Relaxed structures: WMo6

Films of WMo6 were cut with (001) or (101) faces. Each has the bulk's composition, and bare surfaces. Indices refer to the conventional cell of the ordered crystal (I4/mmm). On the cubic axes of the simpler crystal in which Mo and W aren't told apart, (001) is of the type {100} and (101) is of the type {710}. The in-plane lattice was held at the bulk's, and all atoms relaxed.

The (001) surface of WMo6 (I4/mmm), 11.0 Å film, relaxed in r2SCAN:
7
Lattice="3.1522 0 0 0 3.1522 0 0 0 22.4116" pbc="T T F"
Mo 0 0 6.643
Mo 1.576 1.576 8.022
Mo 0 0 9.635
W 1.576 1.576 11.206
Mo 0 0 12.777
Mo 1.576 1.576 14.39
Mo 0 0 15.769

The (001) surface of WMo6 (I4/mmm), 11.0 Å film, relaxed in PBEsol:
7
Lattice="3.1319 0 0 0 3.1319 0 0 0 22.4116" pbc="T T F"
Mo 0 0 6.665
Mo 1.566 1.566 8.042
Mo 0 0 9.638
W 1.566 1.566 11.206
Mo 0 0 12.773
Mo 1.566 1.566 14.37
Mo 0 0 15.747

The (101) surface of WMo6 (I4/mmm), 9.3 Å film, relaxed in r2SCAN:
21
Lattice="3.1522 0 0 -1.5761 11.1524 0 0 0 21.857" pbc="T T F"
Mo 1.576 1.242 6.662
Mo 1.576 4.411 7.099
Mo 1.576 7.567 7.529
W 1.576 10.775 7.824
Mo 0 2.694 8.219
Mo 0 5.804 8.639
Mo 0 8.9 9.088
Mo 1.576 0.887 9.628
Mo 1.576 4.011 10.096
Mo 1.576 7.139 10.51
W 1.576 10.262 10.928
Mo 0 2.233 11.347
Mo 0 5.361 11.761
Mo 0 8.485 12.229
Mo 1.576 0.472 12.769
Mo 1.576 3.568 13.218
Mo 1.576 6.678 13.638
W 1.576 9.75 14.033
Mo 0 1.805 14.328
Mo 0 4.961 14.758
Mo 0 8.13 15.195

The (101) surface of WMo6 (I4/mmm), 9.3 Å film, relaxed in PBEsol:
21
Lattice="3.1319 0 0 -1.566 11.0854 0 0 0 21.857" pbc="T T F"
Mo 1.566 1.257 6.696
Mo 1.566 4.395 7.118
Mo 1.566 7.516 7.546
W 1.566 10.698 7.84
Mo 0 2.678 8.246
Mo 0 5.767 8.662
Mo 0 8.851 9.103
Mo 1.566 0.883 9.632
Mo 1.566 3.987 10.096
Mo 1.566 7.096 10.506
W 1.566 10.2 10.928
Mo 0 2.22 11.351
Mo 0 5.328 11.761
Mo 0 8.433 12.225
Mo 1.566 0.465 12.754
Mo 1.566 3.549 13.195
Mo 1.566 6.638 13.611
W 1.566 9.703 14.017
Mo 0 1.8 14.311
Mo 0 4.921 14.739
Mo 0 8.058 15.161
